Relaxed structures from a DFT study of Ni on Co's site at the basal ⟨a⟩ edge dislocation in Co (P63/mmc)

They can include metastable forms and reference structures, such as a clean host or a free molecule. Learned potentials proposed many of the starting structures, and made any amorphous part.

The defect in the dipole's cell (Co743Ni, net moment 1234.2 μB), relaxed in RPBE with the first 500 atoms held:
744
Lattice="39.1538 0 0 0.0682 24.4975 2.1788 0 0 8.7151" pbc="T T T"
Co 9.427 5.296 0.511
Co 12.111 5.293 0.528
Co 4.012 5.225 0.642
Co 6.728 5.303 0.561
Co 14.832 5.261 0.603
Co 19.924 0.987 0.742
Co 38.115 0.956 0.746
Co 1.569 1.085 0.725
Co 17.309 1.12 0.718
Co 4.181 1.202 0.7
Co 14.694 1.227 0.691
Co 6.795 1.272 0.68
Co 9.428 1.291 0.673
Co 12.07 1.279 0.676
Co 25.227 4.828 0.71
Co 27.77 4.785 0.712
Co 30.311 4.782 0.713
Co 32.853 4.818 0.712
Co 22.678 4.904 0.705
Co 35.397 4.888 0.71
Co 20.113 5.01 0.694
Co 37.952 4.985 0.704
Co 1.378 5.101 0.686
Co 17.511 5.135 0.667
Co 27.724 0.73 0.791
Co 30.327 0.726 0.792
Co 25.126 0.775 0.777
Co 32.924 0.762 0.779
Co 35.516 0.841 0.763
Co 22.529 0.862 0.76
Co 5.88 9.446 0.857
Co 10.704 9.447 0.927
Co 8.297 9.457 0.914
Co 13.114 9.45 0.887
Co 8.098 3.301 1.234
Co 10.758 3.294 1.22
Co 2.815 3.167 1.345
Co 16.056 3.208 1.316
Co 5.452 3.277 1.287
Co 13.414 3.287 1.257
Co 29.032 2.748 1.447
Co 23.881 2.838 1.432
Co 26.457 2.773 1.443
Co 31.605 2.765 1.446
Co 34.178 2.823 1.438
Co 21.295 2.939 1.408
Co 36.756 2.914 1.421
Co 0.197 3.033 1.391
Co 18.688 3.068 1.37
Co 31.555 6.834 1.409
Co 34.058 6.886 1.416
Co 36.555 6.968 1.428
Co 39.034 7.077 1.449
Co 36.426 11.074 1.426
Co 36.335 15.195 1.408
Co 19.091 7.109 1.463
Co 2.326 7.209 1.496
Co 16.668 7.256 1.538
Co 38.873 11.199 1.466
Co 2.159 11.333 1.507
Co 38.774 15.333 1.453
Co 2.073 15.455 1.482
Co 4.541 15.55 1.504
Co 7.018 15.61 1.521
Co 9.498 15.634 1.53
Co 11.977 15.621 1.527
Co 14.454 15.571 1.511
Co 4.726 7.351 1.606
Co 4.603 11.448 1.552
Co 7.053 11.51 1.598
Co 9.497 11.519 1.625
Co 11.937 11.513 1.614
Co 14.385 11.471 1.573
Co 7.105 7.394 1.748
Co 14.284 7.38 1.679
Co 9.499 7.357 1.81
Co 11.901 7.366 1.789
Co 8.084 5.301 2.708
Co 10.768 5.293 2.689
Co 13.466 5.29 2.739
Co 2.685 5.163 2.847
Co 16.184 5.202 2.819
Co 5.364 5.279 2.782
Co 34.017 8.931 2.846
Co 36.408 13.135 2.837
Co 36.248 17.255 2.838
Co 23.828 0.813 2.948
Co 21.228 0.921 2.93
Co 36.815 0.895 2.934
Co 0.264 1.021 2.915
Co 2.875 1.147 2.892
Co 18.617 1.054 2.909
Co 5.487 1.244 2.867
Co 16.001 1.18 2.883
Co 8.109 1.286 2.854
Co 10.75 1.288 2.852
Co 13.384 1.26 2.861
Co 26.499 4.802 2.89
Co 29.041 4.779 2.891
Co 31.582 4.795 2.891
Co 34.124 4.849 2.89
Co 23.953 4.862 2.887
Co 36.673 4.933 2.886
Co 0.084 5.042 2.875
Co 21.398 4.954 2.88
Co 18.818 5.07 2.862
Co 36.488 9.019 2.867
Co 38.945 9.135 2.894
Co 2.234 9.27 2.934
Co 38.848 13.268 2.879
Co 2.138 13.397 2.919
Co 38.682 17.392 2.898
Co 2 17.507 2.923
Co 4.494 17.596 2.936
Co 14.507 17.618 2.94
Co 6.996 17.656 2.944
Co 9.501 17.681 2.947
Co 12.005 17.668 2.946
Co 1.774 21.559 2.94
Co 17.234 21.588 2.938
Co 4.356 21.657 2.92
Co 6.929 21.723 2.91
Co 12.077 21.736 2.91
Co 14.652 21.68 2.919
Co 9.502 21.751 2.907
Co 26.424 0.747 2.964
Co 29.026 0.724 2.973
Co 31.626 0.739 2.966
Co 34.22 0.796 2.95
Co 16.754 9.315 2.956
Co 4.665 9.403 2.997
Co 14.325 9.43 3.032
Co 4.591 13.5 2.958
Co 14.402 13.522 2.971
Co 7.047 13.562 2.987
Co 9.499 13.581 2.998
Co 11.949 13.57 2.994
Co 35.703 21.3 3.024
Co 38.328 21.434 2.974
Co 9.501 9.449 3.107
Co 7.091 9.462 3.068
Co 11.908 9.45 3.091
Co 6.774 3.299 3.437
Co 9.428 3.297 3.399
Co 12.088 3.293 3.412
Co 1.503 3.099 3.549
Co 17.375 3.14 3.523
Co 4.133 3.23 3.496
Co 14.736 3.26 3.465
Co 25.169 2.801 3.617
Co 27.744 2.755 3.625
Co 30.319 2.752 3.626
Co 32.892 2.789 3.622
Co 22.59 2.884 3.6
Co 35.466 2.864 3.609
Co 19.995 3.001 3.57
Co 38.051 2.971 3.586
Co 32.807 6.855 3.591
Co 35.308 6.923 3.6
Co 37.798 7.02 3.615
Co 1.109 7.141 3.646
Co 35.2 11.022 3.585
Co 37.65 11.134 3.625
Co 37.553 15.265 3.612
Co 0.845 15.397 3.647
Co 3.142 19.59 3.646
Co 15.861 19.616 3.647
Co 5.689 19.667 3.643
Co 8.231 19.712 3.642
Co 10.772 19.718 3.642
Co 13.314 19.685 3.644
Co 36.955 23.383 3.635
Co 0.411 23.512 3.613
Co 18.601 23.545 3.607
Co 3.012 23.633 3.595
Co 5.606 23.722 3.579
Co 13.402 23.739 3.573
Co 15.998 23.662 3.589
Co 8.2 23.768 3.565
Co 10.802 23.773 3.561
Co 17.873 7.18 3.671
Co 3.531 7.281 3.721
Co 0.939 11.266 3.665
Co 3.38 11.396 3.708
Co 15.61 11.429 3.727
Co 3.305 15.506 3.672
Co 5.779 15.585 3.692
Co 8.258 15.627 3.706
Co 10.738 15.632 3.709
Co 13.216 15.601 3.699
Co 37.147 19.369 3.677
Co 0.583 19.487 3.654
Co 31.726 23.219 3.678
Co 34.343 23.275 3.661
Co 15.473 7.331 3.782
Co 5.828 11.487 3.755
Co 8.277 11.519 3.794
Co 10.717 11.517 3.803
Co 13.16 11.499 3.775
Co 5.916 7.396 3.861
Co 13.095 7.382 3.925
Co 8.299 7.373 3.97
Co 10.701 7.354 3.988
Co 6.728 5.302 4.919
Co 9.427 5.296 4.868
Co 12.111 5.294 4.886
Co 14.694 1.227 5.049
Co 6.795 1.272 5.037
Co 9.428 1.291 5.031
Co 12.07 1.279 5.034
Co 1.378 5.101 5.043
Co 17.511 5.135 5.024
Co 4.011 5.226 4.999
Co 14.831 5.261 4.96
Co 35.254 8.971 5.035
Co 37.628 13.2 5.037
Co 27.724 0.73 5.149
Co 25.126 0.775 5.135
Co 32.924 0.762 5.137
Co 35.516 0.841 5.121
Co 22.529 0.862 5.118
Co 19.924 0.987 5.099
Co 38.115 0.956 5.104
Co 1.569 1.085 5.083
Co 17.309 1.12 5.075
Co 4.181 1.202 5.058
Co 25.227 4.828 5.067
Co 27.77 4.785 5.07
Co 30.311 4.782 5.07
Co 32.853 4.818 5.07
Co 22.678 4.904 5.063
Co 35.397 4.888 5.068
Co 20.113 5.01 5.052
Co 37.952 4.985 5.061
Co 37.719 9.074 5.058
Co 1.014 9.201 5.09
Co 3.45 9.34 5.14
Co 0.915 13.334 5.078
Co 3.363 13.453 5.117
Co 37.459 17.326 5.054
Co 0.76 17.452 5.092
Co 3.245 17.555 5.109
Co 5.744 17.63 5.119
Co 13.257 17.647 5.123
Co 8.248 17.673 5.125
Co 10.753 17.679 5.126
Co 0.477 21.499 5.134
Co 3.067 21.612 5.108
Co 15.941 21.639 5.106
Co 5.642 21.695 5.093
Co 8.215 21.742 5.087
Co 10.789 21.749 5.087
Co 13.364 21.713 5.092
Co 30.327 0.726 5.15
Co 5.88 9.446 5.214
Co 15.539 9.382 5.171
Co 13.114 9.45 5.245
Co 5.819 13.536 5.153
Co 8.274 13.576 5.174
Co 10.724 13.579 5.176
Co 13.175 13.552 5.164
Co 34.384 21.243 5.232
Co 37.018 21.367 5.176
Co 10.704 9.447 5.285
Co 8.297 9.457 5.272
Co 5.452 3.278 5.645
Co 8.099 3.301 5.591
Co 10.759 3.294 5.577
Co 13.414 3.287 5.615
Co 0.197 3.033 5.748
Co 18.688 3.068 5.727
Co 2.815 3.167 5.703
Co 16.056 3.208 5.674
Co 6.902 23.75 5.75
Co 9.5 23.775 5.739
Co 12.103 23.761 5.744
Co 29.031 2.748 5.805
Co 23.881 2.838 5.789
Co 26.457 2.773 5.801
Co 31.605 2.765 5.803
Co 34.178 2.823 5.795
Co 21.295 2.939 5.766
Co 36.756 2.914 5.778
Co 31.555 6.834 5.767
Co 34.058 6.886 5.774
Co 36.555 6.968 5.786
Co 19.091 7.109 5.82
Co 39.034 7.077 5.806
Co 36.426 11.074 5.784
Co 38.873 11.199 5.823
Co 36.335 15.195 5.766
Co 38.774 15.333 5.81
Co 2.073 15.455 5.839
Co 38.447 19.429 5.842
Co 1.865 19.542 5.828
Co 4.416 19.633 5.823
Co 6.96 19.694 5.821
Co 9.501 19.72 5.82
Co 12.043 19.706 5.822
Co 14.587 19.655 5.824
Co 33.036 23.24 5.85
Co 35.649 23.324 5.827
Co 38.261 23.447 5.803
Co 19.906 23.478 5.797
Co 1.712 23.575 5.783
Co 17.298 23.608 5.777
Co 4.309 23.683 5.766
Co 14.7 23.706 5.76
Co 2.326 7.209 5.854
Co 16.668 7.256 5.895
Co 2.159 11.333 5.865
Co 4.603 11.448 5.91
Co 14.385 11.471 5.93
Co 4.541 15.55 5.861
Co 7.018 15.61 5.879
Co 9.498 15.634 5.888
Co 11.977 15.621 5.884
Co 14.454 15.571 5.869
Co 35.831 19.305 5.878
Co 4.726 7.352 5.964
Co 14.284 7.38 6.036
Co 7.053 11.51 5.956
Co 9.497 11.519 5.982
Co 11.937 11.513 5.972
Co 7.105 7.393 6.106
Co 11.901 7.366 6.147
Co 9.498 7.357 6.167
Co 10.768 5.293 7.047
Co 5.364 5.28 7.14
Co 8.084 5.301 7.065
Co 13.467 5.29 7.097
Co 2.875 1.147 7.249
Co 5.487 1.244 7.225
Co 16.001 1.18 7.24
Co 8.109 1.286 7.211
Co 10.75 1.288 7.21
Co 13.385 1.26 7.218
Co 26.499 4.802 7.247
Co 29.041 4.779 7.249
Co 31.582 4.795 7.249
Co 34.124 4.849 7.248
Co 23.953 4.862 7.244
Co 36.673 4.933 7.244
Co 0.084 5.042 7.233
Co 21.398 4.954 7.237
Co 18.818 5.07 7.22
Co 2.685 5.163 7.205
Co 16.184 5.202 7.176
Co 34.017 8.931 7.204
Co 36.488 9.019 7.225
Co 36.408 13.135 7.194
Co 38.848 13.268 7.237
Co 36.248 17.255 7.195
Co 26.424 0.747 7.322
Co 29.026 0.724 7.33
Co 31.626 0.739 7.323
Co 23.828 0.813 7.305
Co 34.22 0.796 7.308
Co 21.228 0.921 7.288
Co 36.815 0.895 7.292
Co 0.264 1.021 7.273
Co 18.617 1.054 7.266
Co 38.945 9.135 7.252
Co 2.234 9.27 7.291
Co 16.754 9.314 7.314
Co 2.138 13.397 7.276
Co 4.591 13.5 7.315
Co 14.402 13.522 7.328
Co 7.047 13.562 7.345
Co 38.682 17.392 7.256
Co 2 17.507 7.28
Co 4.494 17.596 7.293
Co 14.507 17.618 7.297
Co 6.996 17.656 7.302
Co 9.501 17.681 7.305
Co 12.005 17.668 7.304
Co 38.328 21.434 7.332
Co 1.774 21.558 7.298
Co 17.234 21.588 7.296
Co 4.356 21.658 7.278
Co 6.929 21.723 7.268
Co 12.077 21.736 7.267
Co 14.652 21.68 7.276
Co 9.502 21.751 7.265
Co 4.665 9.403 7.354
Co 14.325 9.43 7.389
Co 7.091 9.461 7.426
Co 11.908 9.45 7.449
Co 9.499 13.581 7.356
Co 11.949 13.57 7.351
Co 35.703 21.3 7.382
Co 9.501 9.449 7.464
Co 6.773 3.299 7.794
Co 9.428 3.296 7.756
Co 12.088 3.293 7.769
Co 14.736 3.26 7.823
Co 19.995 3.001 7.927
Co 38.051 2.971 7.944
Co 1.503 3.099 7.906
Co 17.375 3.14 7.881
Co 4.133 3.23 7.853
Co 32.807 6.855 7.948
Co 35.2 11.022 7.943
Co 5.605 23.722 7.937
Co 13.402 23.739 7.93
Co 15.998 23.662 7.947
Co 8.2 23.768 7.922
Co 10.802 23.773 7.919
Co 25.169 2.801 7.975
Co 27.744 2.755 7.982
Co 30.319 2.752 7.983
Co 32.892 2.789 7.979
Co 22.59 2.884 7.958
Co 35.466 2.864 7.967
Co 35.308 6.923 7.958
Co 37.798 7.02 7.973
Co 1.109 7.141 8.003
Co 17.873 7.18 8.028
Co 37.65 11.134 7.982
Co 0.939 11.266 8.022
Co 37.553 15.265 7.969
Co 0.845 15.397 8.005
Co 3.305 15.506 8.03
Co 5.779 15.585 8.049
Co 37.147 19.368 8.035
Co 0.583 19.487 8.012
Co 3.142 19.59 8.003
Co 15.861 19.616 8.005
Co 5.689 19.667 8
Co 8.231 19.712 7.999
Co 10.772 19.718 8
Co 13.314 19.685 8.001
Co 31.726 23.219 8.035
Co 34.343 23.275 8.018
Co 36.955 23.383 7.993
Co 0.411 23.512 7.971
Co 18.601 23.545 7.965
Co 3.012 23.633 7.953
Co 3.531 7.281 8.078
Co 15.473 7.33 8.139
Co 3.38 11.396 8.066
Co 15.61 11.429 8.085
Co 5.828 11.487 8.112
Co 13.16 11.5 8.132
Co 8.258 15.627 8.063
Co 10.738 15.632 8.067
Co 13.216 15.601 8.056
Co 5.916 7.397 8.218
Co 8.276 11.519 8.152
Co 10.717 11.517 8.16
Co 8.298 7.372 8.327
Co 10.701 7.354 8.346
Co 13.095 7.382 8.282
Co 35.254 8.971 9.392
Co 37.719 9.074 9.416
Co 1.014 9.201 9.448
Co 37.628 13.2 9.395
Co 0.915 13.334 9.435
Co 37.459 17.326 9.411
Co 0.76 17.452 9.449
Co 5.642 21.695 9.45
Co 8.215 21.742 9.444
Co 10.789 21.749 9.444
Co 13.364 21.713 9.449
Co 3.45 9.34 9.498
Co 15.539 9.382 9.529
Co 3.363 13.453 9.475
Co 5.819 13.536 9.511
Co 8.274 13.576 9.531
Co 10.724 13.579 9.534
Co 13.175 13.551 9.521
Co 3.245 17.555 9.466
Co 5.744 17.63 9.477
Co 13.257 17.647 9.48
Co 8.248 17.673 9.482
Co 10.753 17.679 9.484
Co 37.018 21.367 9.533
Co 0.477 21.499 9.492
Co 3.066 21.612 9.465
Co 15.941 21.639 9.463
Co 34.384 21.243 9.589
Co 1.712 23.575 10.14
Co 17.298 23.608 10.134
Co 4.309 23.683 10.124
Co 6.902 23.75 10.108
Co 14.7 23.706 10.117
Co 9.5 23.776 10.097
Co 12.103 23.761 10.102
Co 35.831 19.305 10.236
Co 38.447 19.429 10.2
Co 1.865 19.542 10.185
Co 4.416 19.632 10.18
Co 6.96 19.694 10.178
Co 9.501 19.72 10.178
Co 12.043 19.706 10.179
Co 14.587 19.655 10.181
Co 33.036 23.24 10.207
Co 35.649 23.324 10.184
Co 38.261 23.447 10.16
Co 19.906 23.478 10.154
Co 24.244 15.091 1.345
Co 26.546 6.84 1.409
Co 29.05 6.819 1.407
Co 24.046 6.898 1.417
Co 21.556 6.99 1.432
Co 26.615 10.942 1.366
Co 29.066 10.918 1.356
Co 31.516 10.929 1.363
Co 24.162 11.001 1.394
Co 33.972 10.98 1.388
Co 21.711 11.099 1.433
Co 21.815 15.222 1.414
Co 19.269 11.234 1.478
Co 16.831 11.371 1.524
Co 19.378 15.364 1.46
Co 16.923 15.484 1.489
Co 29.079 17.147 2.542
Co 26.682 17.112 2.586
Co 31.477 17.116 2.581
Co 29.071 12.98 2.729
Co 31.512 12.982 2.747
Co 24.301 17.141 2.717
Co 33.857 17.12 2.71
Co 24.104 8.944 2.848
Co 26.581 8.885 2.83
Co 29.059 8.866 2.824
Co 31.538 8.88 2.83
Co 24.179 13.046 2.794
Co 26.629 12.993 2.75
Co 33.963 13.03 2.79
Co 21.736 13.16 2.843
Co 21.91 17.283 2.844
Co 21.639 9.042 2.872
Co 19.189 9.169 2.905
Co 19.298 13.301 2.888
Co 16.854 13.429 2.931
Co 19.475 17.422 2.902
Co 17.001 17.534 2.927
Co 22.459 21.324 3.021
Co 19.834 21.464 2.972
Co 25.101 21.221 3.082
Co 27.751 21.203 3.128
Co 30.413 21.201 3.129
Co 33.064 21.208 3.083
Co 27.877 15.048 3.431
Co 30.278 15.047 3.432
Co 27.84 10.928 3.536
Co 30.29 10.92 3.537
Co 32.692 15.042 3.481
Ni 25.457 15.054 3.481
Co 27.798 6.824 3.587
Co 30.302 6.821 3.586
Co 22.798 6.94 3.602
Co 25.295 6.866 3.591
Co 20.319 7.046 3.623
Co 25.389 10.948 3.556
Co 32.744 10.949 3.552
Co 22.936 11.046 3.59
Co 20.49 11.164 3.635
Co 35.12 15.126 3.555
Co 23.029 15.152 3.558
Co 20.599 15.294 3.618
Co 21.213 23.411 3.629
Co 18.051 11.304 3.68
Co 18.152 15.428 3.654
Co 15.69 15.532 3.68
Co 34.491 19.244 3.732
Co 23.66 19.265 3.728
Co 21.009 19.397 3.677
Co 18.42 19.517 3.655
Co 26.448 23.227 3.675
Co 29.087 23.208 3.681
Co 23.829 23.293 3.656
Co 26.391 19.202 3.811
Co 29.079 19.205 3.846
Co 31.768 19.196 3.811
Co 27.877 17.143 4.731
Co 30.28 17.135 4.73
Co 25.492 17.107 4.825
Co 32.668 17.1 4.815
Co 25.405 13.01 4.948
Co 27.854 12.98 4.916
Co 30.291 12.98 4.912
Co 32.737 12.999 4.946
Co 25.341 8.911 5.018
Co 27.819 8.87 5.004
Co 30.299 8.867 5.004
Co 32.778 8.901 5.016
Co 22.87 8.989 5.038
Co 22.954 13.095 4.999
Co 35.186 13.076 4.993
Co 20.517 13.23 5.044
Co 23.111 17.209 4.97
Co 35.048 17.182 4.961
Co 20.412 9.101 5.066
Co 17.97 9.241 5.106
Co 18.077 13.368 5.089
Co 15.629 13.481 5.131
Co 20.698 17.354 5.058
Co 18.241 17.482 5.096
Co 15.756 17.58 5.113
Co 18.531 21.53 5.132
Co 23.779 21.262 5.229
Co 21.143 21.395 5.173
Co 26.423 21.204 5.288
Co 29.083 21.204 5.314
Co 31.741 21.197 5.289
Co 26.664 15.046 5.634
Co 31.482 15.039 5.629
Co 29.074 15.052 5.605
Co 26.614 10.941 5.722
Co 29.065 10.916 5.714
Co 31.516 10.929 5.721
Co 24.162 11 5.749
Co 33.972 10.98 5.746
Co 24.247 15.084 5.703
Co 33.905 15.072 5.696
Co 26.547 6.84 5.767
Co 29.05 6.818 5.765
Co 24.045 6.899 5.774
Co 21.556 6.989 5.789
Co 21.711 11.097 5.792
Co 19.27 11.234 5.836
Co 21.817 15.222 5.772
Co 19.379 15.364 5.816
Co 16.923 15.484 5.847
Co 19.709 19.459 5.842
Co 17.138 19.57 5.829
Co 22.521 23.347 5.822
Co 25.137 23.253 5.846
Co 16.831 11.371 5.882
Co 25.02 19.213 5.946
Co 22.323 19.332 5.877
Co 27.765 23.213 5.858
Co 30.409 23.209 5.859
Co 27.738 19.205 6.015
Co 30.419 19.2 6.016
Co 33.129 19.204 5.952
Co 26.681 17.125 6.941
Co 29.079 17.145 6.9
Co 31.477 17.116 6.938
Co 26.629 12.99 7.107
Co 29.071 12.981 7.087
Co 31.512 12.982 7.104
Co 33.963 13.03 7.148
Co 24.301 17.132 7.076
Co 33.857 17.12 7.067
Co 24.104 8.946 7.205
Co 26.58 8.887 7.188
Co 29.059 8.865 7.182
Co 31.538 8.88 7.188
Co 21.639 9.041 7.23
Co 24.179 13.046 7.153
Co 21.736 13.16 7.199
Co 19.298 13.3 7.245
Co 21.91 17.282 7.201
Co 19.189 9.169 7.263
Co 16.854 13.429 7.289
Co 19.475 17.422 7.26
Co 17.001 17.534 7.285
Co 19.834 21.464 7.329
Co 25.101 21.221 7.437
Co 33.064 21.208 7.44
Co 22.46 21.324 7.38
Co 27.753 21.205 7.486
Co 30.413 21.2 7.487
Co 30.278 15.046 7.789
Co 32.691 15.042 7.838
Co 25.459 15.055 7.844
Co 27.872 15.05 7.79
Co 27.798 6.824 7.944
Co 30.302 6.821 7.944
Co 25.295 6.866 7.948
Co 27.841 10.924 7.895
Co 30.29 10.92 7.894
Co 32.744 10.949 7.91
Co 22.936 11.043 7.949
Co 25.389 10.959 7.913
Co 23.03 15.148 7.92
Co 35.12 15.126 7.912
Co 22.799 6.941 7.96
Co 20.319 7.046 7.98
Co 20.49 11.164 7.992
Co 18.051 11.304 8.037
Co 20.599 15.294 7.975
Co 18.153 15.428 8.012
Co 15.691 15.532 8.037
Co 21.01 19.396 8.034
Co 18.421 19.517 8.013
Co 26.448 23.227 8.033
Co 29.087 23.208 8.039
Co 23.829 23.293 8.014
Co 21.213 23.41 7.987
Co 34.491 19.244 8.089
Co 23.664 19.262 8.085
Co 26.388 19.206 8.167
Co 29.078 19.204 8.204
Co 31.768 19.195 8.169
Co 27.877 17.139 9.089
Co 30.281 17.136 9.088
Co 25.492 17.118 9.175
Co 32.668 17.1 9.172
Co 25.405 13.008 9.303
Co 27.852 12.982 9.27
Co 30.291 12.979 9.27
Co 32.737 12.999 9.303
Co 23.111 17.204 9.325
Co 35.048 17.182 9.318
Co 25.341 8.911 9.375
Co 27.819 8.873 9.362
Co 30.298 8.868 9.362
Co 32.778 8.901 9.373
Co 22.87 8.99 9.396
Co 20.412 9.102 9.423
Co 22.957 13.097 9.355
Co 35.187 13.076 9.35
Co 20.517 13.23 9.402
Co 18.077 13.368 9.446
Co 20.698 17.355 9.416
Co 17.97 9.241 9.464
Co 15.629 13.481 9.489
Co 18.241 17.482 9.453
Co 15.756 17.58 9.471
Co 21.144 21.395 9.531
Co 18.531 21.529 9.489
Co 26.424 21.206 9.645
Co 31.741 21.197 9.647
Co 23.78 21.261 9.587
Co 29.082 21.203 9.673
Co 26.671 15.041 9.99
Co 31.483 15.038 9.988
Co 29.077 15.052 9.96
Co 33.905 15.071 10.053
Co 22.324 19.33 10.232
Co 19.71 19.459 10.2
Co 17.138 19.57 10.186
Co 27.765 23.214 10.216
Co 30.408 23.209 10.217
Co 22.522 23.347 10.179
Co 25.136 23.253 10.204
Co 25.024 19.219 10.308
Co 33.129 19.203 10.31
Co 27.734 19.203 10.373
Co 30.419 19.201 10.373
